Relaxed point defects in ScIrO3 (R-3)

Each is one defect in a periodic cell, named by the atoms that it adds and removes. Nearby atoms may have rearranged, and its site needn't be the most stable one. Unless it was free, the lattice is the bulk crystal's, which may come from another functional.

Y in place of one Sc atom (Ir40O120Sc39Y), loosely relaxed in r2SCAN:
200
Lattice="13.4829 4.6706 0 8.0898 -10.8981 -4.4833 2.6966 10.8981 -8.9666" pbc="T T T"
O 14.341 0.128 -12.306
O 11.833 1.53 -12.304
O 17.214 1.543 -12.304
O 14.3 3.012 -12.303
O 19.693 3.003 -12.299
O 17.019 4.798 -12.3
O 22.42 4.809 -12.303
O 19.905 6.207 -12.301
Ir 10.787 0 -11.353
Ir 13.486 4.677 -11.352
Ir 18.87 4.67 -11.351
Ir 16.188 0.002 -11.348
Ir 8.085 4.678 -11.34
Ir 13.494 1.554 -11.091
Ir 18.872 1.556 -11.085
Ir 10.789 6.238 -11.081
Ir 16.179 6.23 -11.084
Ir 21.571 6.237 -11.09
O 9.926 -1.459 -10.168
O 12.48 -0.014 -10.167
O 9.953 1.474 -10.167
O 15.391 -1.445 -10.126
O 17.845 0.018 -10.126
O 15.341 1.43 -10.13
O 20.711 1.405 -10.128
O 7.272 3.227 -10.127
O 12.681 3.231 -10.143
O 18.059 3.224 -10.131
O 9.742 4.717 -10.124
O 15.146 4.69 -10.132
O 20.526 4.693 -10.144
O 7.236 6.105 -10.122
O 12.641 6.104 -10.131
O 18.028 6.1 -10.131
O 9.97 7.899 -10.13
O 15.366 7.894 -10.127
O 12.448 9.363 -10.127
O 17.838 9.357 -10.129
O 15.33 10.766 -10.127
O 18.059 12.568 -10.127
Sc 13.516 -1.581 -9.332
Sc 18.876 -1.557 -9.297
Sc 16.181 3.116 -9.305
Sc 21.533 3.097 -9.334
Sc 10.794 3.157 -9.334
Sc 8.088 7.79 -9.303
Sc 13.485 7.785 -9.305
Sc 18.874 7.784 -9.305
Sc 10.787 12.457 -9.307
Sc 16.177 12.452 -9.308
Sc 16.188 0.006 -8.634
Sc 21.574 -0.01 -8.635
Sc 8.081 4.675 -8.635
Sc 13.489 4.673 -8.644
Sc 18.874 4.675 -8.643
Sc 5.385 9.345 -8.638
Sc 10.787 9.342 -8.639
Sc 16.18 9.339 -8.638
Sc 13.487 14.017 -8.637
Y 10.785 0.002 -8.509
O 9.125 -6.252 -7.813
O 11.598 -4.792 -7.809
O 8.923 -2.987 -7.818
O 14.352 -2.998 -7.815
O 19.723 -2.987 -7.811
O 11.905 -1.716 -7.847
O 17.22 -1.57 -7.807
O 8.737 -0.111 -7.849
O 14.305 -0.117 -7.818
O 19.693 -0.114 -7.81
O 6.229 1.69 -7.809
O 17.027 1.689 -7.813
O 11.715 1.832 -7.848
O 9.131 3.108 -7.819
O 14.53 3.105 -7.809
O 19.887 3.084 -7.816
O 6.204 4.558 -7.816
O 11.604 4.59 -7.817
O 16.996 4.562 -7.814
O 8.934 6.358 -7.816
O 14.332 6.355 -7.816
O 6.427 7.773 -7.814
O 11.825 7.77 -7.816
O 17.215 7.766 -7.814
O 3.499 9.226 -7.822
O 8.908 9.231 -7.815
O 14.3 9.228 -7.816
O 11.629 11.026 -7.817
O 17.029 11.021 -7.821
O 14.51 12.427 -7.824
Ir 10.781 -3.136 -6.863
Ir 16.193 -3.114 -6.853
Ir 21.572 -3.118 -6.857
Ir 18.871 1.546 -6.853
Ir 8.072 1.573 -6.864
Ir 13.506 1.568 -6.863
Ir 5.393 6.228 -6.867
Ir 10.782 6.242 -6.857
Ir 16.181 6.227 -6.86
Ir 13.478 10.889 -6.865
Ir 10.783 -6.235 -6.593
Ir 8.06 -1.566 -6.599
Ir 13.506 -1.575 -6.599
Ir 18.881 -1.559 -6.591
Ir 5.388 3.12 -6.593
Ir 10.793 3.147 -6.6
Ir 16.188 3.116 -6.592
Ir 2.686 7.777 -6.609
Ir 8.09 7.785 -6.599
Ir 13.484 7.783 -6.598
O 12.449 -3.113 -5.654
O 9.954 -1.655 -5.681
O 7.257 0.12 -5.653
O 12.638 0.111 -5.68
O 9.768 1.551 -5.681
O 12.653 3 -5.652
O 4.543 7.648 -5.659
O 9.748 -7.77 -5.64
O 7.245 -6.364 -5.638
O 12.636 -6.356 -5.646
O 9.952 -4.57 -5.638
O 15.371 -4.561 -5.642
O 20.758 -4.564 -5.641
O 7.048 -3.118 -5.631
O 17.847 -3.092 -5.634
O 15.355 -1.679 -5.632
O 18.067 0.101 -5.63
O 4.356 1.577 -5.641
O 15.162 1.565 -5.637
O 7.245 3.009 -5.638
O 18.032 2.979 -5.637
O 4.575 4.786 -5.645
O 9.956 4.802 -5.635
O 15.368 4.782 -5.641
O 7.05 6.25 -5.645
O 12.444 6.251 -5.641
O 9.933 7.663 -5.636
O 15.333 7.654 -5.643
O 12.666 9.445 -5.642
O 15.139 10.909 -5.647
Sc 10.791 -9.342 -4.823
Sc 8.081 -4.681 -4.81
Sc 13.488 -4.675 -4.821
Sc 18.876 -4.67 -4.819
Sc 5.386 -0.001 -4.816
Sc 10.786 0.002 -4.783
Sc 16.189 -0.003 -4.807
Sc 2.694 4.668 -4.82
Sc 8.088 4.685 -4.811
Sc 13.486 4.68 -4.817
Sc 13.482 -7.783 -4.159
Sc 10.785 -3.116 -4.169
Sc 16.18 -3.112 -4.151
Sc 2.697 1.558 -4.153
Sc 8.086 1.564 -4.168
Sc 13.489 1.56 -4.167
Sc 5.387 6.227 -4.157
Sc 10.785 6.229 -4.152
Sc 8.092 -7.793 -4.149
Sc 5.395 -3.112 -4.148
O 6.204 -7.883 -3.334
O 8.93 -6.104 -3.323
O 6.427 -4.684 -3.321
O 11.823 -4.68 -3.336
O 8.909 -3.216 -3.336
O 14.296 -3.221 -3.333
O 6.243 -1.426 -3.33
O 11.628 -1.435 -3.326
O 17.023 -1.431 -3.319
O 3.731 -0.016 -3.328
O 9.121 -0.006 -3.326
O 14.512 -0.016 -3.331
O 6.212 1.448 -3.332
O 11.611 1.449 -3.325
O 16.997 1.447 -3.321
O 3.544 3.242 -3.331
O 8.938 3.24 -3.334
O 14.329 3.241 -3.332
O 6.426 4.661 -3.327
O 11.821 4.653 -3.331
O 8.908 6.12 -3.323
O 14.301 6.117 -3.327
Ir 2.696 -1.556 -2.376
Ir 8.091 -1.553 -2.378
Ir 13.481 -1.557 -2.378
Ir 5.395 3.115 -2.38
Ir 10.787 3.115 -2.376
Ir 5.394 0.002 -2.114
Ir 10.786 0.002 -2.109
Ir 16.174 0.002 -2.11
Ir 8.091 4.671 -2.113
Ir 13.483 4.67 -2.113
O 4.356 -1.535 -1.16
O 1.849 -0.127 -1.161
O 7.243 -0.127 -1.16
O 4.581 1.669 -1.165
O 9.974 1.668 -1.16
O 7.055 3.132 -1.163
O 12.446 3.133 -1.16
O 9.94 4.542 -1.161
